Relaxed point defects in KTeBO5 (Pna21)

Each is one defect in a periodic cell, named by the atoms that it adds and removes. Nearby atoms may have rearranged, and its site needn't be the most stable one. Unless it was free, the lattice is the bulk crystal's, which may come from another functional.

One O vacancy (B16K16O79Te16), relaxed in r2SCAN:
127
Lattice="0 6.1327 -10.2043 0 0 -20.4085 -12.3942 0 0" pbc="T T T"
O -9.371 5.863 -29.604
O -0.077 5.922 -29.422
O -2.832 6.03 -29.426
O -4.962 4.922 -28.344
B -12.375 5.1 -28.173
O -7.354 4.989 -28.009
O -12.272 6.061 -27.034
O -9.564 6.087 -26.965
O -2.978 5.863 -26.738
Te -10.988 6.124 -25.636
O -11.024 4.23 -25.354
O -4.875 4.985 -25.342
O -9.208 2.803 -24.491
O -6.135 2.847 -24.332
O -3.375 2.996 -24.282
K -7.518 4.804 -23.665
K -1.337 4.413 -23.624
O -1.224 1.859 -23.223
B -6.221 2.017 -23.095
O -11.229 1.896 -22.89
O -6.346 2.983 -21.978
O -9.045 2.983 -21.869
O -3.21 2.78 -21.616
K -11.143 4.177 -21.052
K -4.866 4.904 -21.031
O -7.617 4.973 -20.877
O -1.413 4.224 -20.829
Te -7.611 3.041 -20.565
B -8.468 6.125 -20.554
B -2.256 3.047 -20.493
O -7.554 1.142 -20.279
O -1.32 1.908 -20.258
O -9.389 5.895 -19.429
O -9.041 3.176 -19.253
O -6.26 3.292 -19.314
O -3.143 3.281 -19.33
O -0.095 5.913 -19.205
O -2.847 5.994 -19.23
K -4.847 1.363 -18.488
K -11.078 1.738 -18.528
O -4.976 4.936 -18.185
O -11.162 4.277 -18.132
B -6.184 4.1 -18.03
Te -9.241 4.628 -17.987
B -12.39 5.088 -17.958
Te -3.072 4.573 -17.908
O -7.362 5.007 -17.867
O -1.162 4.217 -17.741
O -6.112 3.146 -16.97
O -12.268 6.056 -16.83
O -9.557 6.081 -16.775
O -3.451 3.189 -16.649
O -9.185 3.334 -16.575
O -3.013 5.937 -16.581
K -7.437 1.107 -16.058
K -1.344 1.92 -15.949
O -4.808 1.122 -15.756
O -10.991 1.912 -15.722
B -3.972 0.021 -15.423
B -10.125 3.087 -15.45
Te -4.976 3.13 -15.354
Te -10.978 6.114 -15.438
O -11.038 4.219 -15.172
O -4.873 5.104 -15.172
O -3.051 0.25 -14.256
O -9.192 2.837 -14.296
O -9.522 0.146 -14.15
O -12.283 0.199 -14.09
O -3.343 2.965 -14.056
K -1.344 4.419 -13.457
K -7.393 4.734 -13.496
O -7.38 1.294 -13.102
O -1.202 1.86 -13.01
Te -3.113 1.544 -12.859
Te -9.377 1.58 -12.872
B -0.013 1.034 -12.845
O -5.068 1.119 -12.688
O -11.241 1.935 -12.669
B -6.247 1.772 -12.472
O -2.827 0.072 -11.654
O -0.113 0.087 -11.709
O -6.285 2.915 -11.679
O -8.999 3.021 -11.668
O -9.38 0.266 -11.51
O -3.225 2.767 -11.399
K -11.128 4.206 -10.845
K -4.901 4.99 -10.792
O -1.409 4.222 -10.627
O -7.582 4.952 -10.639
Te -1.418 0.011 -10.31
B -2.263 3.05 -10.294
Te -7.632 3.057 -10.278
O -7.533 1.152 -10.116
O -1.338 1.909 -10.032
O -3.161 3.317 -9.15
O -9.067 3.155 -9.013
O -6.292 3.246 -8.992
K -4.812 1.351 -8.281
K -11.124 1.742 -8.317
O -11.155 4.283 -7.914
B -6.17 4.111 -7.747
Te -9.245 4.624 -7.745
Te -3.031 4.594 -7.733
O -1.138 4.221 -7.573
O -6.078 3.179 -6.618
O -3.35 3.152 -6.524
O -9.174 3.334 -6.349
K -7.438 1.126 -5.764
K -1.281 1.917 -5.717
O -4.783 1.232 -5.534
O -10.982 1.908 -5.525
B -3.951 0.042 -5.224
B -10.116 3.071 -5.217
Te -4.79 3.114 -5.208
O -3.004 0.299 -4.093
O -9.529 0.077 -3.938
O -12.296 0.201 -3.914
O -7.427 1.171 -2.835
B -0.015 1.032 -2.665
Te -9.343 1.523 -2.666
Te -3.155 1.524 -2.642
O -5.047 1.15 -2.478
O -0.122 0.071 -1.531
O -2.833 0.056 -1.446
O -9.397 0.23 -1.264
B -8.463 0.004 -0.132
Te -1.404 0.014 -0.124
